Relaxed structures: amorphous SiO2/HfO2 with an oxide layer of 50% Ti and 50% Y

Each slab has the added oxide between SiO2 below and HfO2 above. Learned potentials melted, quenched and relaxed it. DFT then relaxed only its middle, for up to 12 steps.

A slab (Hf24O110Si24Ti4Y4), relaxed in r2SCAN:
166
Lattice="10.5 0 0 0 10.5 0 0 0 29" pbc="T T F"
O 7.008 1.477 5.278
O 7.602 4.289 5.311
O 7.91 9.407 5.363
O 3.692 1.853 5.478
O 8.846 6.849 5.536
O 3.615 4.779 5.578
O 2.352 7.379 5.654
O 5.194 10.15 5.682
O 0.074 8.82 5.886
Si 6.789 10.482 5.922
Si 7.038 2.917 6.048
O 2.514 9.981 5.98
Si 9.007 8.393 6.089
Si 3.836 0.393 6.232
Si 3.943 3.288 6.232
Si 7.943 5.652 6.183
Si 2.973 6.073 6.401
Si 1.629 8.667 6.374
O 6.534 6.389 6.495
O 5.534 3.272 6.588
O 8.116 2.613 7.213
O 1.665 5.462 7.152
O 4.109 6.675 7.407
O 2.869 3.189 7.462
O 8.678 5.124 7.547
O 6.96 10.434 7.543
O 8.649 8.45 7.687
O 3.984 0.674 7.837
O 0.127 3.354 7.766
Si 5.672 6.67 7.827
Si 1.584 4.051 7.93
O 1.655 8.47 8
Si 9.042 3.619 8.061
O 6.181 8.06 8.522
Si 7.398 9.168 8.463
O 5.913 5.393 8.795
Si 3.536 0.776 9.387
O 1.866 4.38 9.505
Si 1.802 8.904 9.536
O 8.979 3.172 9.643
O 2.145 10.477 9.596
O 7.897 9.659 9.836
O 3.213 2.241 9.95
O 3.117 8.158 10.13
O 4.774 0.249 10.304
Si 5.823 5.578 10.44
O 0.531 8.535 10.469
Si 2.21 3.295 10.658
O 6.974 6.602 10.946
Si 9.67 2.437 10.952
O 9.487 0.797 11.06
O 0.785 2.662 11.081
O 5.751 4.089 11.081
O 4.459 6.221 11.139
Si 8.24 10.275 11.255
O 1.677 6.42 11.443
Si 3.132 7.161 11.391
O 9.476 6.65 11.511
Si 5.426 0.595 11.742
O 7.023 0.743 11.671
Si 0.391 7.427 11.691
O 3.137 3.852 11.909
Si 8.053 7.235 12.024
O 8.245 8.895 12.14
O 8.942 3.057 12.246
Si 4.728 3.541 12.245
O 4.863 1.956 12.39
O 5.106 9.906 12.779
O 3.366 7.791 12.85
O 0.453 8.037 13.159
O 7.507 6.769 13.459
O 5.188 4.284 13.631
Y 4.988 6.585 13.739
Ti 9.3 3.175 14.024
O 0.376 3.795 14.226
Si 5.418 9.833 14.364
O 6.756 0.175 14.719
Y 1.823 7.748 14.731
O 5.766 8.336 14.816
O 7.983 4.191 14.858
O 3.265 6.096 14.904
O 9.155 1.589 14.982
O 2.537 2.139 15.24
O 4.087 10.19 15.201
Ti 6.282 4.129 15.321
Y 2.12 4.359 15.363
Y 7.72 7.5 15.541
O 5.631 2.548 15.823
O 5.916 5.922 15.767
O 0.688 6.111 15.779
O 1.403 9.702 15.839
Ti 8.084 0.51 15.916
Ti 2.685 0.622 15.983
O 8.927 9.409 16.125
O 6.619 0.571 17.436
O 8.844 7.007 17.358
O 1.319 1.031 17.511
O 1.335 4.079 17.467
O 4.008 4.288 17.523
O 6.526 4.26 17.51
O 6.466 7.884 17.52
Hf 0.169 9.717 17.515
O 3.94 0.763 17.584
O 9.23 0.987 17.599
Hf 0.071 5.939 17.639
O 9.303 4.177 17.681
O 3.916 7.824 17.674
O 0.898 7.86 17.75
Hf 5.34 2.545 17.811
Hf 5.269 6.062 17.818
Hf 5.264 9.48 18.014
Hf 0.038 2.591 18.095
Hf 2.695 4.294 19.112
Hf 7.899 4.306 19.116
Hf 7.952 7.687 19.076
Hf 2.484 7.804 19.117
Hf 7.889 0.681 19.158
Hf 2.628 0.857 19.207
O 6.792 2.451 19.235
O 1.521 5.966 19.189
O 1.506 9.676 19.211
O 6.695 6.026 19.277
O 9.255 9.437 19.307
O 6.689 9.497 19.444
O 4.052 2.528 19.531
O 1.481 2.574 19.526
O 4.021 5.984 19.547
O 9.25 6.01 19.623
O 4.01 9.586 19.604
O 9.266 2.491 19.657
O 2.879 0.771 21.249
O 8.129 0.754 21.248
O 2.879 4.265 21.242
O 8.129 4.255 21.243
O 2.879 7.773 21.246
O 8.129 7.758 21.247
O 0.158 0.764 21.444
O 5.408 0.762 21.442
O 0.158 4.262 21.444
O 5.408 4.262 21.438
O 0.156 7.767 21.446
O 5.408 7.765 21.44
Hf 4.293 2.513 21.727
Hf 9.544 2.511 21.73
Hf 4.296 6.014 21.724
Hf 9.546 6.011 21.729
Hf 4.292 9.514 21.731
Hf 9.542 9.514 21.733
Hf 1.629 0.767 22.836
Hf 6.878 0.757 22.833
Hf 1.634 4.264 22.831
Hf 6.881 4.257 22.828
Hf 1.631 7.768 22.833
Hf 6.879 7.758 22.831
O 2.926 2.52 23.204
O 8.173 2.506 23.201
O 2.929 6.017 23.197
O 8.178 6.001 23.201
O 2.924 9.518 23.206
O 8.173 9.502 23.207
O 0.483 2.516 23.26
O 5.732 2.51 23.255
O 0.488 6.016 23.255
O 5.735 6.011 23.252
O 0.481 9.519 23.262
O 5.731 9.51 23.259

A slab (Hf24O110Si24Ti4Y4), relaxed in r2SCAN:
166
Lattice="10.5 0 0 0 10.5 0 0 0 29" pbc="T T F"
O 0.666 5.363 5.181
O 9.705 2.914 5.263
O 4.953 0.424 5.621
O 2.442 7.147 5.55
O 10.183 0.298 5.69
O 7.594 1.298 5.701
O 0.193 8.203 5.787
O 2.316 9.972 5.787
Si 9.18 1.547 6.039
Si 10.303 4.247 5.996
O 4.221 5.457 6.029
Si 0.956 6.766 6.004
O 5.508 2.968 6.157
O 4.506 8.368 6.249
Si 6.073 1.426 6.303
O 6.653 5.391 6.294
Si 0.749 9.684 6.253
Si 3.874 9.891 6.324
O 9.153 5.271 6.455
Si 3.725 6.947 6.486
Si 5.353 4.503 6.674
O 0.578 3.699 7.318
Si 7.882 5.614 7.3
O 9.308 1.839 7.638
O 0.909 6.389 7.603
O 6.154 0.969 7.869
O 0.769 9.697 7.886
O 3.804 10.355 7.888
O 7.91 7.113 7.95
O 3.369 6.848 8.083
O 5.13 4.514 8.295
Si 10.492 2.656 8.413
O 7.689 4.542 8.521
Si 4.909 0.551 8.838
O 1.204 1.643 8.791
Si 2.011 6.292 8.789
Si 0.973 0.09 9.27
Si 6.299 4.786 9.355
Si 7.51 7.212 9.534
O 2.318 4.886 9.572
O 6.132 6.377 9.635
O 9.949 3.423 9.694
O 4.111 1.606 9.809
O 7.313 8.738 9.902
O 1.563 7.306 9.99
O 5.145 10.046 10.14
O 10.124 10.474 10.182
O 2.27 10.297 10.251
O 8.534 6.487 10.54
O 6.253 3.936 10.699
Si 3.597 0.469 10.922
Si 6.55 9.624 11.014
O 7.573 0.373 11.136
Si 2.46 4.432 11.136
Si 10.258 3.299 11.28
Si 9.196 0.416 11.482
O 1.385 3.272 11.458
Si 1.42 7.214 11.6
O 3.873 3.954 11.733
O 9.566 1.971 11.825
Si 5.429 4.405 12.031
O 9.689 4.615 11.968
Si 9.165 6.139 11.989
O 2.106 5.766 12.057
O 10.409 7.166 12.097
O 5.466 6.011 12.161
O 5.898 8.881 12.245
O 3.881 0.501 12.439
O 2.181 8.408 12.358
O 9.433 10.065 12.791
O 6.091 3.688 13.285
O 8.249 6.27 13.279
Ti 5.171 7.398 13.31
O 6.381 0.863 13.816
Si 2.129 8.684 13.99
O 3.771 8.867 14.292
Ti 4.812 0.043 14.408
Ti 6.884 2.463 14.414
Y 2.259 5.236 14.55
O 4.184 6.368 14.451
O 1.472 7.351 14.632
O 6.396 7.754 14.565
O 1.32 9.934 14.595
O 0.702 3.773 14.658
O 8.625 2.349 14.874
Y 9.607 10.435 14.861
O 3.597 1.153 15.175
Hf 8.082 6.705 15.193
O 9.342 8.257 15.517
O 3.267 3.897 15.941
O 5.964 2.668 15.954
O 9.554 5.543 16.019
O 5.581 10.05 15.994
Hf 10.081 3.313 16.073
O 0.156 1.345 16.233
O 6.69 5.655 16.232
Y 5.049 7.351 16.311
Ti 4.206 2.5 16.379
Hf 0.309 7.163 16.546
Y 1.958 0.254 16.689
O 1.908 5.936 16.683
O 1.303 8.784 17.3
O 7.168 8.124 17.477
O 3.48 1.422 17.822
O 7.889 3.243 17.786
O 0.947 3.537 17.789
O 4.324 8.744 17.867
O 4.583 3.61 18.021
Hf 6.473 4.659 17.959
Hf 6.19 9.849 17.973
O 7.938 0.381 18.141
Hf 2.74 4.799 18.087
O 4.709 6.064 18.08
O 9.997 7.282 18.385
O 0.941 0.402 18.874
O 7.451 5.789 19.175
Hf 0.74 8.849 19.242
Hf 7.737 1.98 19.308
Hf 8.029 7.615 19.271
O 5.796 0.829 19.359
Hf 0.821 2.29 19.395
O 2.547 6.199 19.398
Hf 4.103 7.525 19.445
Hf 4.436 2.224 19.499
O 6.13 8.55 19.826
O 9.527 2.841 19.887
O 2.591 3.285 19.861
O 6.141 3.354 19.895
O 2.611 8.829 19.975
O 9.407 9.033 20.015
O 0.815 2.212 21.581
O 4.317 2.21 21.576
O 7.816 2.214 21.575
O 0.823 7.463 21.563
O 4.317 7.461 21.573
O 7.817 7.463 21.566
O 0.823 4.738 21.765
O 4.32 4.737 21.766
O 7.82 4.741 21.764
O 0.821 9.993 21.759
O 4.322 9.989 21.772
O 7.819 9.991 21.767
Hf 9.57 8.878 22.045
Hf 2.571 3.622 22.059
Hf 6.07 3.624 22.055
Hf 9.569 3.626 22.06
Hf 2.57 8.875 22.051
Hf 6.071 8.876 22.057
Hf 0.823 6.215 23.149
Hf 0.819 0.957 23.161
Hf 4.321 0.961 23.161
Hf 7.82 0.962 23.159
Hf 4.322 6.208 23.156
Hf 7.821 6.213 23.152
O 2.57 2.254 23.535
O 6.068 2.255 23.53
O 9.563 2.258 23.537
O 2.565 7.506 23.526
O 6.073 7.504 23.529
O 9.571 7.509 23.516
O 2.572 5.064 23.581
O 6.071 5.062 23.58
O 9.572 5.069 23.579
O 2.566 10.312 23.58
O 6.073 10.312 23.587
O 9.572 10.314 23.577

A slab (Hf24O110Si24Ti4Y4), relaxed in r2SCAN:
166
Lattice="10.5 0 0 0 10.5 0 0 0 29" pbc="T T F"
O 6.724 8.22 5.13
O 9.567 7.525 5.151
O 1.742 6.793 5.607
O 4.538 7.1 5.651
Si 8.147 7.855 5.919
Si 0.199 6.823 6.129
Si 5.357 8.448 6.068
O 7.968 3.675 6.3
O 10.166 5.298 6.379
Si 3.17 6.574 6.379
O 4.016 9.436 6.41
O 6.979 1.038 6.592
O 5.403 3.307 6.58
O 3.407 5.007 6.631
O 8.493 9.266 6.701
O 7.877 6.436 6.764
Si 6.842 2.643 6.928
Si 8.683 5.002 6.985
O 6.141 8.973 7.425
Si 7.304 10.127 7.413
Si 4.506 4.257 7.546
O 0.11 7.643 7.531
O 3.148 7.397 7.784
Si 3.329 9.028 7.859
O 1.824 9.548 8.108
O 6.963 2.756 8.538
O 5.345 5.358 8.46
O 3.683 3.305 8.557
O 8.854 4.557 8.559
Si 0.592 8.653 8.695
O 7.638 0.006 8.939
O 9.391 1.949 9.185
O 4.172 9.455 9.174
O 10.077 9.801 9.178
Si 8.347 3.2 9.29
Si 9.016 0.419 9.636
O 0.922 7.685 9.942
Si 5.492 5.819 10.006
Si 3.727 3.433 10.263
O 4.786 7.213 10.318
O 7.025 5.958 10.465
Si 4.739 8.813 10.558
O 8.108 3.596 10.829
O 4.752 4.596 10.754
O 9.614 5.758 10.763
O 2.29 3.898 10.91
O 6.251 9.331 10.926
O 4.223 2.122 11.119
Si 0.184 6.886 11.138
O 8.54 0.37 11.182
Si 8.185 5.168 11.272
O 3.737 9.186 11.73
O 9.837 8.028 11.909
Si 7.158 10.283 11.862
O 1.369 6.198 11.984
Si 1.881 4.686 12.29
O 6.232 0.967 12.442
Si 4.872 1.851 12.626
O 8.015 5.304 12.847
O 0.665 3.855 12.99
O 7.836 9.403 13.064
Si 9.312 8.763 13.222
Y 2.462 9.847 13.196
O 5.264 3.214 13.421
O 3.056 4.826 13.382
O 3.783 1.105 13.595
O 0.062 9.793 13.575
O 8.973 3.075 14.264
Si 10.437 3.842 14.433
Ti 4.506 4.541 14.468
O 6.008 5.606 14.501
O 9.293 7.853 14.522
O 2.405 8.224 14.536
Ti 7.836 4.96 14.667
O 9.775 5.289 14.864
O 1.607 0.483 15.082
Si 0.229 10.185 15.199
O 9.419 0.496 15.55
O 6.395 1.141 15.599
O 0.83 3.254 15.627
Hf 8.201 2.005 15.794
O 3.858 6.333 15.814
Y 3.205 1.607 15.853
O 4.149 3.631 15.999
O 7.912 6.328 16.017
Ti 2.353 7.27 16.006
O 7.36 3.842 16.115
Ti 9.666 6.989 16.059
Y 5.895 7.03 16.191
O 0.431 8.954 16.26
O 7 9.114 16.307
O 4.381 9.984 16.341
O 0.838 6.281 16.44
Si 5.965 10.35 16.418
O 8.877 2.41 17.658
Y 0.722 4.015 17.712
O 2.629 2.56 17.808
O 2.499 7.985 17.839
O 9.269 7.791 17.854
O 5.847 5.423 17.964
O 6.048 0.129 18.073
O 5.849 2.796 18.112
O 9.286 5.106 18.079
O 2.529 5.208 18.129
O 2.305 10.481 18.147
O 5.74 8.077 18.198
O 9.358 10.326 18.244
Hf 4.145 3.951 18.268
Hf 7.538 3.995 18.276
Hf 0.606 9.244 18.346
Hf 7.676 9.138 18.456
Hf 4.025 9.251 18.49
O 0.532 2.487 19.411
Hf 9.338 1.382 19.569
Hf 2.292 1.454 19.58
Hf 2.332 6.525 19.607
Hf 9.392 6.457 19.576
Hf 5.882 1.497 19.674
Hf 5.809 6.612 19.666
O 0.618 7.749 19.652
O 7.657 7.716 19.837
O 4.062 2.558 19.855
O 7.662 2.569 19.858
O 3.986 7.777 19.903
O 4.172 0.026 20.026
O 4.198 5.226 20.042
O 7.538 5.229 20.018
O 0.621 0.011 20.071
O 0.618 5.285 20.06
O 7.557 10.483 20.064
O 2.352 1.141 21.73
O 5.864 1.142 21.727
O 9.357 1.147 21.727
O 2.361 6.39 21.722
O 5.856 6.393 21.725
O 9.356 6.395 21.722
O 2.358 3.861 21.918
O 5.857 3.863 21.915
O 9.357 3.868 21.922
O 2.355 9.113 21.919
O 5.857 9.114 21.924
O 9.356 9.118 21.918
Hf 0.608 4.979 22.205
Hf 4.107 4.979 22.205
Hf 7.606 4.981 22.205
Hf 0.606 10.233 22.211
Hf 4.106 10.227 22.21
Hf 7.607 10.233 22.212
Hf 2.356 2.394 23.313
Hf 5.858 2.395 23.309
Hf 9.357 2.395 23.314
Hf 2.356 7.641 23.308
Hf 5.856 7.642 23.311
Hf 9.355 7.645 23.307
O 0.604 1.099 23.688
O 4.109 1.098 23.68
O 7.611 1.1 23.687
O 0.608 3.542 23.737
O 4.108 3.54 23.735
O 7.604 3.543 23.734
O 0.609 6.349 23.676
O 4.107 6.346 23.68
O 7.606 6.349 23.679
O 0.605 8.79 23.735
O 4.103 8.789 23.738
O 7.607 8.791 23.737

A slab (Hf24O110Si24Ti4Y4), relaxed in r2SCAN:
166
Lattice="10.5 0 0 0 10.5 0 0 0 29" pbc="T T F"
O 8.241 4.316 5.095
O 5.349 4.508 5.227
O 0.232 5.026 5.214
O 10.277 2.437 5.616
O 2.716 5.594 5.628
O 0.695 7.567 5.684
Si 9.689 3.949 5.8
Si 6.854 4.629 5.909
O 0.072 10.287 5.863
Si 1.188 6.043 6.031
O 2.595 9.152 6.043
O 8.18 1.117 6.056
Si 3.985 4.705 6.153
O 5.634 1.477 6.276
Si 9.772 1.103 6.414
O 3.477 3.138 6.391
O 6.851 6.189 6.419
Si 0.996 9.025 6.351
O 5.046 8.304 6.856
Si 7.044 1.832 6.971
Si 4.295 1.884 7.088
O 6.988 3.467 7.061
Si 3.743 9.258 7.192
O 3.729 0.395 7.406
O 9.613 4.097 7.427
O 4.532 5.652 7.403
Si 5.669 6.847 7.358
O 0.929 5.877 7.642
O 0.747 9.041 7.962
O 9.845 1.242 8.066
O 7.288 1.22 8.467
O 4.702 2.615 8.473
Si 10.188 5.199 8.466
O 3.22 8.6 8.585
O 8.946 6.193 8.75
O 6.398 7.083 8.784
Si 8.721 1.095 9.22
Si 1.752 8.624 9.222
O 2.993 4.507 9.571
Si 7.64 6.556 9.685
Si 3.896 3.135 9.802
O 0.422 4.777 9.829
O 1.666 7.119 9.908
O 8.893 10.139 9.883
Si 1.851 5.503 10.207
O 2.972 1.883 10.314
O 8.935 2.332 10.277
O 1.741 9.853 10.269
O 7.116 5.295 10.612
O 8.073 7.739 10.673
O 5.04 3.536 10.877
Si 2.03 0.755 11.038
Si 8.194 9.303 11.105
O 0.591 1.418 11.27
Si 9.848 2.325 11.629
Si 5.874 4.761 11.556
O 6.863 10.069 11.558
O 2.005 5.377 11.824
O 4.839 5.966 11.884
O 10.416 3.758 12.244
O 9.108 9.347 12.445
O 2.602 0.436 12.503
O 3.546 8.581 12.847
O 8.878 2.002 12.863
Si 0.991 4.814 12.948
O 6.452 4.146 12.956
Ti 4.304 7.038 13.283
Y 7.572 0.32 13.407
O 10.434 5.864 13.518
Si 2.497 9.661 13.521
Y 8.598 4.219 13.771
O 1.096 9.008 13.81
O 5.436 0.702 14.024
O 1.858 4.104 14.143
O 5.839 7.389 14.132
Y 9.777 7.963 14.059
Y 5.335 2.882 14.605
O 8.121 6.224 14.619
O 3.21 6.435 14.626
O 7.769 9.114 14.8
O 3.107 10.242 14.923
O 7.383 2.68 14.99
Si 4.63 0.061 15.296
Si 6.538 8.245 15.317
Ti 2.658 5.01 15.57
O 5.271 9.161 15.883
O 4.265 4.213 16.023
O 9.343 4.304 16.065
O 9.776 7.573 16.284
O 4.819 1.26 16.351
Ti 8.345 6.053 16.356
O 9.393 1.392 16.488
Ti 8.298 2.759 16.613
O 6.817 7.462 16.725
O 6.965 4.929 16.959
O 1.561 5.352 16.973
O 6.698 2.528 17.874
O 1.203 2.677 18.039
Hf 5.307 4.431 18.042
O 1.097 9.827 17.995
O 4.384 6.29 18.09
Hf 5.313 8.22 18.149
Hf 10.327 8.184 18.124
O 3.925 9.778 18.136
Hf 0.186 4.446 18.217
O 9.347 6.137 18.2
O 9.111 9.776 18.166
O 6.447 9.906 18.171
Hf 10.438 1.001 18.33
O 4.093 2.808 18.314
Hf 5.214 1.028 18.429
O 9.211 2.97 18.35
O 1.553 7.701 19.24
O 6.751 7.802 19.522
Hf 2.53 9.716 19.549
Hf 2.595 2.741 19.637
O 6.723 4.607 19.594
O 1.56 4.669 19.649
Hf 2.948 6.252 19.649
Hf 7.786 2.794 19.736
Hf 7.812 9.789 19.66
O 1.466 0.982 19.841
Hf 8.031 6.194 19.753
O 9.224 1.02 20.05
O 6.674 1.088 19.982
O 3.951 0.979 20.09
O 4.066 4.551 20.103
O 4.027 8.043 20.063
O 9.273 8.011 20.058
O 9.29 4.545 20.193
O 2.868 2.776 21.763
O 8.117 2.77 21.764
O 2.867 6.271 21.763
O 8.116 6.273 21.763
O 2.866 9.77 21.762
O 8.116 9.772 21.764
O 0.147 2.771 21.959
O 5.396 2.771 21.961
O 0.145 6.267 21.96
O 5.395 6.273 21.958
O 0.143 9.77 21.96
O 5.396 9.772 21.96
Hf 4.284 1.021 22.244
Hf 9.532 1.021 22.246
Hf 4.282 4.522 22.246
Hf 9.532 4.519 22.246
Hf 4.282 8.022 22.245
Hf 9.531 8.018 22.245
Hf 1.62 2.77 23.349
Hf 6.869 2.771 23.35
Hf 1.619 6.268 23.349
Hf 6.868 6.271 23.348
Hf 1.618 9.769 23.347
Hf 6.87 9.771 23.351
O 2.916 1.022 23.715
O 8.166 1.024 23.721
O 2.915 4.524 23.721
O 8.163 4.522 23.718
O 2.916 8.021 23.72
O 8.167 8.021 23.721
O 0.474 1.021 23.772
O 5.724 1.02 23.775
O 0.472 4.519 23.776
O 5.722 4.522 23.773
O 0.475 8.019 23.77
O 5.725 8.023 23.772

A slab (Hf24O110Si24Ti4Y4), relaxed in r2SCAN:
166
Lattice="10.5 0 0 0 10.5 0 0 0 29" pbc="T T F"
O 6.974 1.133 5.163
O 4.211 0.313 5.344
O 1.548 0.157 5.387
O 9.504 0.503 5.353
O 8.792 3.213 5.353
Si 8.408 1.641 5.752
O 10.424 8.464 5.881
Si 5.689 0.572 6.014
O 9.564 5.928 6.001
Si 0.152 10.073 6.047
Si 2.854 0.858 6.059
O 3.076 2.492 6.134
Si 8.686 4.574 6.298
O 7.142 5.053 6.28
O 6.045 9.573 6.508
Si 9.586 7.378 6.778
O 4.683 4.481 6.897
O 8.088 7.968 6.877
O 5.433 1.809 7.05
Si 4.251 2.934 7.196
Si 5.97 5.375 7.343
O 8.391 1.663 7.386
O 5.741 6.997 7.422
Si 6.633 8.383 7.421
O 2.651 0.529 7.669
O 0.504 2.255 7.724
O 0.215 10.229 7.682
O 9.149 4.119 7.792
Si 9.465 2.589 8.188
Si 1.196 0.878 8.303
O 10.138 7.206 8.311
O 3.826 2.789 8.736
O 6.43 4.784 8.779
O 6.766 9.087 8.863
Si 0.37 7.386 9.742
O 9.301 2.206 9.752
O 1.364 0.74 9.895
O 1.468 8.604 9.856
O 1.147 6.005 10
Si 3.559 3.168 10.273
Si 6.265 4.28 10.295
Si 6.745 9.465 10.42
O 7.803 0.199 10.647
O 6.956 2.829 10.626
O 2.091 3.706 10.617
O 4.709 4.226 10.705
Si 8.179 1.753 10.827
Si 1.562 9.917 10.821
O 5.326 10.097 10.852
O 9.801 7.666 10.954
O 3.802 1.809 11.062
Si 1.119 4.884 11.17
O 7.03 5.349 11.234
O 7.056 8.084 11.169
O 10.14 4.45 11.574
Si 4.267 0.437 11.709
O 2.93 9.987 11.712
O 0.341 9.867 11.865
Si 6.657 6.793 12.078
Si 10.011 8.546 12.322
O 8.696 1.983 12.374
O 5.098 6.832 12.376
O 1.812 5.526 12.517
Y 8.537 4.55 12.932
O 8.715 9.066 13.062
O 4.873 0.898 13.152
O 7.673 6.459 13.281
O 0.468 7.697 13.323
Si 1.109 6.293 13.763
Si 9.052 1.519 13.935
O 6.19 8.978 14.008
O 0.126 1.102 14.128
Y 4.404 7.775 14.112
O 6.186 3.393 14.305
O 3.06 2.598 14.438
O 10.434 5.325 14.389
Si 7.719 9.301 14.352
O 7.984 0.472 14.527
Ti 4.888 2.091 14.526
O 8.935 2.966 14.692
O 2.784 10.237 14.772
O 2.268 6.51 14.865
Ti 1.721 1.347 14.967
O 4.907 5.823 15.149
O 8.241 8.528 15.647
Y 2.878 4.568 15.849
Ti 6.114 4.708 15.766
O 7.961 5.192 15.923
O 1.003 3.103 16.048
Hf 9.78 4.306 16.002
O 4.811 0.991 16.068
O 4.723 3.508 16.304
O 4.427 8.507 16.286
Ti 3.523 10.09 16.43
O 1.853 0.783 16.726
Y 8.188 7.187 17.23
O 10.338 5.792 17.407
O 6.001 5.847 17.553
O 2.887 5.964 17.721
O 9.735 0.84 17.907
Hf 4.827 2.211 17.896
O 6.662 3.334 17.888
O 9.677 3.344 17.906
O 2.639 8.635 17.885
O 2.845 3.204 17.981
Hf 4.682 7.346 18.049
O 6.435 8.357 18.032
O 10.037 8.409 17.95
Hf 0.959 2.088 18.058
Hf 1.138 7.228 18.213
O 3.811 0.492 18.362
O 6.36 0.852 18.352
Hf 8.109 1.913 18.521
O 8.18 5.769 19.247
Hf 2.932 4.655 19.434
Hf 6.414 4.768 19.358
Hf 9.901 9.833 19.394
O 1.191 0.554 19.46
Hf 9.877 4.726 19.458
Hf 6.602 9.673 19.492
Hf 2.762 9.811 19.526
O 1.145 5.834 19.683
O 4.625 5.87 19.651
O 1.058 3.285 19.832
O 4.719 3.259 19.792
O 4.634 8.686 19.838
O 8.243 0.503 19.91
O 1.14 8.485 19.946
O 8.234 8.546 19.945
O 8.194 3.305 19.99
O 2.91 4.448 21.574
O 6.422 4.446 21.576
O 9.918 4.448 21.577
O 2.914 9.695 21.569
O 6.422 9.696 21.571
O 9.917 9.696 21.57
O 2.913 1.919 21.768
O 6.418 1.918 21.766
O 9.915 1.92 21.771
O 2.916 7.168 21.769
O 6.415 7.166 21.765
O 9.914 7.167 21.769
Hf 1.164 3.035 22.06
Hf 4.665 3.032 22.053
Hf 8.167 3.037 22.058
Hf 1.164 8.282 22.051
Hf 4.666 8.283 22.054
Hf 8.165 8.284 22.052
Hf 2.914 0.443 23.155
Hf 6.417 0.447 23.156
Hf 9.915 0.444 23.157
Hf 2.914 5.696 23.16
Hf 6.415 5.699 23.16
Hf 9.914 5.697 23.163
O 1.167 4.4 23.536
O 4.662 4.401 23.524
O 8.17 4.402 23.535
O 1.167 9.647 23.526
O 4.666 9.651 23.524
O 8.168 9.65 23.527
O 1.164 1.59 23.586
O 4.666 1.592 23.578
O 8.165 1.594 23.585
O 1.163 6.844 23.584
O 4.666 6.844 23.586
O 8.161 6.845 23.583
